Relaxed crystal structures

Y2H3 (F-43m), relaxed in r2SCAN:
{"group": "F-43m", "cell": {"a": 10.403}, "sites": [["Y", "4a", 0, 0, 0], ["Y", "4b", 0.5, 0.5, 0.5], ["Y", "24g", 0.0011, 0.25, 0.25], ["H", "16e", 0.1252, 0.1252, 0.1252], ["H", "16e", 0.8757, 0.8757, 0.8757], ["H", "16e", 0.3743, 0.3743, 0.3743]]}
